Relaxed structures from a DFT study of RuO4 adsorbed on hydroxylated monoclinic HfO2(-111), with 2.3 terminal OH, 2.3 bridging OH and 2.3 H2O per nm²

They can include metastable forms and reference structures, such as a clean host or a free molecule. Learned potentials proposed many of the starting structures, and made any amorphous part.

A slab (H24Hf36O88Ru), relaxed in r2SCAN+rVV10 with the first 54 atoms held:
149
Lattice="11.8704 0 0 -4.9449 11.0328 0 0 0 28" pbc="T T F"
H 5.781 0.335 5.001
H 0.175 4.016 5.002
H 6.436 7.677 5
H 2.74 1.61 5.149
H 3.403 8.965 5.148
O 3.085 2.509 5.249
H 2.27 3.106 5.204
H 9.008 5.277 5.155
O -2.521 6.178 5.25
H 8.532 6.772 5.204
O 3.746 9.864 5.249
H 2.93 10.46 5.204
O 6.57 0.337 5.549
O 0.965 4.016 5.55
O 7.226 7.679 5.548
H 7.351 2.435 5.778
H 1.745 6.111 5.779
H -3.86 9.795 5.774
O 7.866 3.129 6.224
O 2.26 6.805 6.224
O -3.345 10.486 6.223
O 10.631 0.476 6.784
O 5.026 4.154 6.785
O -0.58 7.831 6.784
O 4.208 0.469 6.934
O -1.397 4.146 6.936
O 4.867 7.824 6.936
Hf 9.511 2.274 7.338
Hf 3.906 5.952 7.338
Hf -1.699 9.63 7.337
Hf 3.778 2.548 7.42
Hf -1.828 6.225 7.42
Hf 4.438 9.903 7.42
O 8.237 0.675 7.487
O 2.632 4.353 7.487
O -2.974 8.031 7.483
Hf 6.253 0.118 7.598
O 1.75 1.951 7.561
Hf 0.649 3.796 7.598
O 8.016 5.628 7.565
Hf 6.913 7.473 7.598
O 2.41 9.307 7.561
Hf 0.501 0.396 7.899
Hf 6.766 4.074 7.9
Hf 1.161 7.751 7.899
O 5.815 2.093 8.199
O 0.21 5.771 8.199
O 6.476 9.449 8.198
O -0.583 2.231 8.48
O 5.682 5.909 8.48
O 0.077 9.586 8.479
O 8.479 3.11 8.806
O 2.873 6.789 8.806
O -2.731 10.466 8.805
O 3.748 2.855 9.453
O -1.869 6.525 9.463
O 4.404 10.217 9.456
O 6.624 0.165 9.842
O 1.013 3.853 9.846
O 7.28 7.518 9.835
O 0.199 0.29 10.028
O 6.468 3.97 10.02
O 0.865 7.647 10.021
Hf 5.469 1.994 10.359
Hf -0.154 5.676 10.359
Hf 6.128 9.351 10.356
O 4.207 0.413 10.587
O -1.401 4.091 10.599
Hf 5.992 5.974 10.603
O 4.859 7.767 10.559
Hf 0.393 9.654 10.621
Hf -0.261 2.298 10.653
Hf 8.52 3.487 10.816
O 4.037 5.365 10.828
Hf 2.91 7.182 10.798
O -1.561 9.035 10.812
Hf -2.701 10.838 10.805
O 9.657 1.68 10.854
Hf 8.397 0.093 11.041
Hf 2.793 3.769 11.024
Hf -2.82 7.464 11.048
O 1.788 1.805 11.363
O 8.016 5.489 11.384
O 2.422 9.166 11.391
O 7.247 1.949 11.571
O 1.625 5.63 11.587
O -3.974 9.286 11.566
O 4.503 2.906 11.93
O 5.138 10.199 11.947
O -1.093 6.6 11.952
O 6.008 6.385 12.621
O 0.413 10.009 12.637
O -0.212 2.669 12.657
O 3.224 7.244 12.924
O -2.343 10.897 12.933
O 8.867 3.61 12.983
O 8.03 0.003 13.186
O 2.436 3.676 13.17
O -3.178 7.363 13.196
Hf 1.493 1.679 13.493
Hf 7.694 5.397 13.483
Hf 2.144 9.079 13.526
O 0.203 0.122 13.643
O 6.472 3.827 13.747
Hf 1.98 5.652 13.713
Hf 7.607 1.986 13.783
Hf -3.595 9.357 13.809
O 5.621 1.424 13.916
O 0.002 5.092 13.93
O 0.909 7.498 13.91
Hf 4.462 3.228 13.965
Hf -1.109 6.955 13.988
Hf 5.147 10.593 13.976
Hf 4.977 7.201 14.113
O 6.321 8.759 14.079
Hf -0.601 10.872 14.122
Hf -1.25 3.494 14.215
O 9.636 1.605 14.424
O -1.528 8.946 14.446
O 3.956 5.333 14.479
O 3.242 1.637 14.62
O 3.882 8.981 14.635
O 9.396 5.365 14.711
O 0.437 2.473 15.154
O 6.548 6.211 15.186
O 1.072 10.037 15.194
H 1.59 10.726 15.642
O 7.297 1.83 15.832
H 7.136 6.716 15.776
O -3.648 9.916 15.793
H 0.872 2.961 15.86
O 1.651 5.441 15.914
O 5.202 3.349 16.103
O -0.61 6.577 16.144
H 6.806 10.393 16.136
O 5.862 10.789 16.101
H 10.948 0.709 16.196
H 6.01 2.74 16.162
H 5.575 4.241 16.178
H 0.762 5.885 16.166
O -1.348 4.004 16.338
H 8.065 1.92 16.404
H -3.105 9.412 16.405
H 2.346 5.655 16.543
O -3.095 6.927 16.584
H -0.601 7.41 16.63
Ru -2.39 5.37 16.895
O 8.058 4.473 17.108
O -1.708 5.603 18.419

A slab (H24Hf36O88Ru), relaxed in r2SCAN+rVV10 with the first 54 atoms held:
149
Lattice="11.8704 0 0 -4.9449 11.0328 0 0 0 28" pbc="T T F"
H 5.781 0.335 5.001
H 0.175 4.016 5.002
H 6.436 7.677 5
H 2.74 1.61 5.149
H 3.403 8.965 5.148
O 3.085 2.509 5.249
H 2.27 3.106 5.204
H 9.008 5.277 5.155
O -2.521 6.178 5.25
H 8.532 6.772 5.204
O 3.746 9.864 5.249
H 2.93 10.46 5.204
O 6.57 0.337 5.549
O 0.965 4.016 5.55
O 7.226 7.679 5.548
H 7.351 2.435 5.778
H 1.745 6.111 5.779
H -3.86 9.795 5.774
O 7.866 3.129 6.224
O 2.26 6.805 6.224
O -3.345 10.486 6.223
O 10.631 0.476 6.784
O 5.026 4.154 6.785
O -0.58 7.831 6.784
O 4.208 0.469 6.934
O -1.397 4.146 6.936
O 4.867 7.824 6.936
Hf 9.511 2.274 7.338
Hf 3.906 5.952 7.338
Hf -1.699 9.63 7.337
Hf 3.778 2.548 7.42
Hf -1.828 6.225 7.42
Hf 4.438 9.903 7.42
O 8.237 0.675 7.487
O 2.632 4.353 7.487
O -2.974 8.031 7.483
Hf 6.253 0.118 7.598
O 1.75 1.951 7.561
Hf 0.649 3.796 7.598
O 8.016 5.628 7.565
Hf 6.913 7.473 7.598
O 2.41 9.307 7.561
Hf 0.501 0.396 7.899
Hf 6.766 4.074 7.9
Hf 1.161 7.751 7.899
O 5.815 2.093 8.199
O 0.21 5.771 8.199
O 6.476 9.449 8.198
O -0.583 2.231 8.48
O 5.682 5.909 8.48
O 0.077 9.586 8.479
O 8.479 3.11 8.806
O 2.873 6.789 8.806
O -2.731 10.466 8.805
O 3.737 2.85 9.459
O -1.865 6.527 9.46
O 4.399 10.2 9.459
O 6.618 0.161 9.836
O 1.015 3.839 9.84
O 7.279 7.518 9.842
O 0.206 0.291 10.021
O 6.468 3.973 10.023
O 0.864 7.646 10.022
Hf 5.462 1.996 10.358
Hf -0.142 5.672 10.36
Hf 6.123 9.348 10.358
O 4.203 0.414 10.598
Hf -0.264 2.293 10.617
O -1.398 4.091 10.604
Hf 5.999 5.973 10.638
O 4.866 7.769 10.609
Hf 0.393 9.647 10.611
O 9.648 1.683 10.81
Hf 8.509 3.486 10.808
O 4.041 5.359 10.818
Hf 2.908 7.16 10.813
O -1.565 9.037 10.815
Hf -2.701 10.84 10.808
Hf 8.392 0.106 11.032
Hf 2.787 3.777 11.04
Hf -2.817 7.454 11.039
O 1.77 1.803 11.397
O 8.039 5.483 11.392
O 2.43 9.159 11.39
O 7.231 1.941 11.565
O 1.63 5.616 11.575
O -3.98 9.293 11.578
O 4.509 2.918 11.939
O -1.091 6.594 11.942
O 5.18 10.285 11.938
O -0.246 2.643 12.633
O 0.408 10.007 12.623
O 6.015 6.32 12.654
O 8.844 3.533 12.939
O -2.379 10.897 12.941
O 3.241 7.225 12.96
O 8.037 0.013 13.169
O 2.425 3.672 13.19
O -3.166 7.354 13.187
Hf 1.484 1.7 13.526
Hf 7.749 5.372 13.517
Hf 2.129 9.062 13.503
Hf 7.597 1.965 13.802
O 6.506 3.806 13.849
Hf 2.002 5.648 13.802
O 0.893 7.499 13.84
Hf -3.613 9.317 13.8
O 0.24 0.139 13.874
O 5.613 1.406 13.91
O 0.017 5.091 13.931
O 6.268 8.765 13.928
Hf 4.475 3.221 13.97
Hf -1.13 6.899 13.974
Hf 5.139 10.596 13.961
Hf -1.267 3.502 14.101
Hf -0.616 10.858 14.096
Hf 4.991 7.185 14.164
O 9.644 1.618 14.493
O 4.042 5.268 14.453
O -1.575 8.979 14.482
O 3.223 1.621 14.639
O -2.373 5.298 14.63
O 3.869 9.026 14.593
O 0.391 2.651 15.202
O 6.714 6.29 15.177
O 1.038 10.001 15.192
H 0.909 3.342 15.646
H 1.559 10.693 15.635
H 7.21 6.97 15.662
O 7.273 1.708 15.851
O 1.715 5.494 15.862
O -3.937 9.082 15.86
H 5.973 2.65 16.2
O 5.17 3.259 16.154
H 5.532 4.153 16.236
H 0.384 6.384 16.212
O -0.44 6.962 16.156
H -0.115 7.87 16.24
H 6.668 9.953 16.175
O 5.809 10.508 16.169
H 11.035 0.379 16.365
H 8.067 1.704 16.392
H 2.514 5.443 16.393
H -3.148 9.108 16.409
O 4.58 7.338 16.494
O 3.145 9.575 17.244
Ru 3.974 8.238 17.818
O 2.908 7.258 18.674
O 5.237 8.715 18.817

A slab (H24Hf36O88Ru), relaxed in r2SCAN+rVV10 with the first 54 atoms held:
149
Lattice="11.8704 0 0 -4.9449 11.0328 0 0 0 28" pbc="T T F"
H 5.781 0.335 5.001
H 0.175 4.016 5.002
H 6.436 7.677 5
H 2.74 1.61 5.149
H 3.403 8.965 5.148
O 3.085 2.509 5.249
H 2.27 3.106 5.204
H 9.008 5.277 5.155
O -2.521 6.178 5.25
H 8.532 6.772 5.204
O 3.746 9.864 5.249
H 2.93 10.46 5.204
O 6.57 0.337 5.549
O 0.965 4.016 5.55
O 7.226 7.679 5.548
H 7.351 2.435 5.778
H 1.745 6.111 5.779
H -3.86 9.795 5.774
O 7.866 3.129 6.224
O 2.26 6.805 6.224
O -3.345 10.486 6.223
O 10.631 0.476 6.784
O 5.026 4.154 6.785
O -0.58 7.831 6.784
O 4.208 0.469 6.934
O -1.397 4.146 6.936
O 4.867 7.824 6.936
Hf 9.511 2.274 7.338
Hf 3.906 5.952 7.338
Hf -1.699 9.63 7.337
Hf 3.778 2.548 7.42
Hf -1.828 6.225 7.42
Hf 4.438 9.903 7.42
O 8.237 0.675 7.487
O 2.632 4.353 7.487
O -2.974 8.031 7.483
Hf 6.253 0.118 7.598
O 1.75 1.951 7.561
Hf 0.649 3.796 7.598
O 8.016 5.628 7.565
Hf 6.913 7.473 7.598
O 2.41 9.307 7.561
Hf 0.501 0.396 7.899
Hf 6.766 4.074 7.9
Hf 1.161 7.751 7.899
O 5.815 2.093 8.199
O 0.21 5.771 8.199
O 6.476 9.449 8.198
O -0.583 2.231 8.48
O 5.682 5.909 8.48
O 0.077 9.586 8.479
O 8.479 3.11 8.806
O 2.873 6.789 8.806
O -2.731 10.466 8.805
O 3.741 2.855 9.459
O -1.864 6.535 9.46
O 4.403 10.212 9.459
O 6.621 0.162 9.839
O 1.016 3.842 9.837
O 7.281 7.518 9.838
O 0.205 0.293 10.023
O 6.471 3.972 10.023
O 0.865 7.649 10.022
Hf 5.462 1.994 10.36
Hf -0.143 5.673 10.358
Hf 6.123 9.35 10.361
O 4.204 0.414 10.594
Hf -0.262 2.295 10.617
O -1.402 4.093 10.589
Hf 6.001 5.974 10.619
O 4.864 7.768 10.587
Hf 0.396 9.651 10.619
O 9.653 1.682 10.831
Hf 8.51 3.487 10.809
O 4.046 5.362 10.828
Hf 2.905 7.166 10.809
O -1.561 9.04 10.825
Hf -2.702 10.841 10.81
Hf 8.395 0.1 11.041
Hf 2.789 3.78 11.04
Hf -2.82 7.461 11.043
O 1.775 1.808 11.392
O 8.036 5.487 11.394
O 2.432 9.162 11.394
O 7.235 1.938 11.57
O 1.628 5.619 11.573
O -3.977 9.293 11.572
O 4.506 2.912 11.942
O -1.099 6.592 11.944
O 5.161 10.247 11.948
O -0.228 2.688 12.622
O 6.036 6.365 12.631
O 0.427 10.027 12.629
O 8.843 3.556 12.938
O 3.243 7.232 12.941
O -2.364 10.907 12.943
O 8.042 0.007 13.195
O 2.436 3.685 13.193
O -3.174 7.364 13.202
Hf 1.487 1.709 13.516
Hf 7.754 5.383 13.518
Hf 2.152 9.064 13.519
O 0.22 0.16 13.77
Hf 7.602 1.978 13.8
O 6.499 3.823 13.811
Hf 2.002 5.657 13.8
O 0.9 7.506 13.829
Hf -3.601 9.344 13.814
O 5.619 1.42 13.933
O 0.018 5.102 13.939
Hf 4.474 3.232 13.975
Hf -1.128 6.911 13.968
O 6.298 8.778 13.997
Hf 5.14 10.593 13.982
Hf -1.264 3.513 14.093
Hf 5.003 7.19 14.107
Hf -0.603 10.864 14.102
O 9.647 1.636 14.464
O 4.038 5.308 14.47
O -1.551 8.972 14.458
O 3.224 1.632 14.636
O -2.378 5.31 14.636
O 3.887 8.985 14.637
O 0.378 2.634 15.2
O 6.626 6.263 15.204
O 1.046 9.991 15.203
H 0.899 3.308 15.665
H 1.562 10.67 15.668
H 7.17 6.828 15.769
O 7.299 1.792 15.853
O 1.688 5.491 15.86
O -3.838 9.416 15.87
O 5.182 3.303 16.141
O 5.836 10.717 16.137
H 11.049 0.612 16.219
H 5.994 2.705 16.195
H 5.532 4.204 16.213
H 0.43 6.383 16.189
O -0.39 6.992 16.153
H -0.034 7.895 16.183
H 6.707 10.192 16.187
H 8.091 1.79 16.398
H 2.472 5.498 16.415
H -3.041 9.501 16.402
O 8.755 6.591 17.253
O -1.645 8.872 17.862
Ru -2.204 7.379 18.43
O -0.939 6.412 18.968
O -3.213 7.677 19.74

A slab (H24Hf36O88Ru), relaxed in r2SCAN+rVV10 with the first 54 atoms held:
149
Lattice="11.8704 0 0 -4.9449 11.0328 0 0 0 28" pbc="T T F"
H 5.781 0.335 5.001
H 0.175 4.016 5.002
H 6.436 7.677 5
H 2.74 1.61 5.149
H 3.403 8.965 5.148
O 3.085 2.509 5.249
H 2.27 3.106 5.204
H 9.008 5.277 5.155
O -2.521 6.178 5.25
H 8.532 6.772 5.204
O 3.746 9.864 5.249
H 2.93 10.46 5.204
O 6.57 0.337 5.549
O 0.965 4.016 5.55
O 7.226 7.679 5.548
H 7.351 2.435 5.778
H 1.745 6.111 5.779
H -3.86 9.795 5.774
O 7.866 3.129 6.224
O 2.26 6.805 6.224
O -3.345 10.486 6.223
O 10.631 0.476 6.784
O 5.026 4.154 6.785
O -0.58 7.831 6.784
O 4.208 0.469 6.934
O -1.397 4.146 6.936
O 4.867 7.824 6.936
Hf 9.511 2.274 7.338
Hf 3.906 5.952 7.338
Hf -1.699 9.63 7.337
Hf 3.778 2.548 7.42
Hf -1.828 6.225 7.42
Hf 4.438 9.903 7.42
O 8.237 0.675 7.487
O 2.632 4.353 7.487
O -2.974 8.031 7.483
Hf 6.253 0.118 7.598
O 1.75 1.951 7.561
Hf 0.649 3.796 7.598
O 8.016 5.628 7.565
Hf 6.913 7.473 7.598
O 2.41 9.307 7.561
Hf 0.501 0.396 7.899
Hf 6.766 4.074 7.9
Hf 1.161 7.751 7.899
O 5.815 2.093 8.199
O 0.21 5.771 8.199
O 6.476 9.449 8.198
O -0.583 2.231 8.48
O 5.682 5.909 8.48
O 0.077 9.586 8.479
O 8.479 3.11 8.806
O 2.873 6.789 8.806
O -2.731 10.466 8.805
O 3.74 2.85 9.462
O -1.86 6.536 9.46
O 4.4 10.202 9.451
O 6.619 0.164 9.835
O 1.02 3.853 9.841
O 7.276 7.511 9.845
O 0.204 0.297 10.019
O 6.467 3.976 10.024
O 0.864 7.64 10.026
Hf 5.462 1.996 10.362
Hf -0.144 5.671 10.353
Hf 6.125 9.35 10.355
O 4.201 0.413 10.588
Hf -0.266 2.302 10.612
O -1.405 4.092 10.557
O 4.868 7.768 10.614
Hf 0.396 9.645 10.61
Hf 5.993 5.974 10.656
O 9.656 1.692 10.834
Hf 8.509 3.501 10.807
O 4.031 5.361 10.816
Hf 2.913 7.166 10.815
O -1.558 9.027 10.83
Hf -2.702 10.839 10.806
Hf 8.396 0.109 11.022
Hf 2.795 3.772 11.042
Hf -2.824 7.45 11.039
O 1.765 1.809 11.387
O 8.025 5.493 11.398
O 2.44 9.157 11.385
O 7.236 1.953 11.561
O 1.625 5.619 11.602
O -3.979 9.291 11.56
O 5.172 10.277 11.921
O 4.517 2.925 11.95
O -1.113 6.526 11.958
O -0.213 2.763 12.619
O 0.427 10.033 12.604
O 5.978 6.274 12.688
O 8.843 3.56 12.934
O -2.375 10.899 12.921
O 3.265 7.216 12.975
O 8.041 0.023 13.146
O 2.448 3.692 13.193
O -3.174 7.369 13.183
Hf 1.481 1.711 13.506
Hf 7.735 5.381 13.532
Hf 2.135 9.072 13.503
O 0.855 7.514 13.697
O 0.223 0.161 13.757
Hf 7.602 1.971 13.777
Hf 2.002 5.665 13.754
Hf -3.615 9.339 13.789
O 5.615 1.399 13.862
O 6.516 3.796 13.925
O 6.269 8.792 13.934
Hf 5.128 10.622 13.945
Hf 4.488 3.203 14.002
Hf -1.138 6.925 13.968
Hf -1.261 3.52 14.113
Hf -0.612 10.865 14.071
O 0.085 5.122 14.157
Hf 5.003 7.244 14.218
O -1.571 8.985 14.443
O 9.651 1.661 14.452
O 3.205 1.607 14.609
O 4 5.24 14.603
O -2.361 5.313 14.619
O 3.873 9.072 14.579
O 0.366 2.573 15.2
O 6.742 6.339 15.166
O 1.024 9.988 15.177
H 1.558 10.688 15.605
H 0.926 3.169 15.728
H 7.221 6.947 15.745
O 7.302 1.479 15.794
O 1.997 6.39 15.78
O -3.897 9.257 15.843
H 5.986 2.284 16.146
O 5.117 2.801 16.133
H -0.283 8.161 16.149
O 5.835 10.723 16.108
H 11.129 0.592 16.166
H 0.383 6.777 16.249
O -0.494 7.213 16.155
H 6.649 10.129 16.178
O 4.4 7.209 16.346
H 8.086 1.478 16.351
H -3.116 9.261 16.401
O 2.399 4.199 16.627
H 5.225 3.597 16.688
H 2.989 3.49 16.929
Ru 3.341 5.939 16.923
O 4.577 4.896 17.513
O 2.66 6.511 18.341
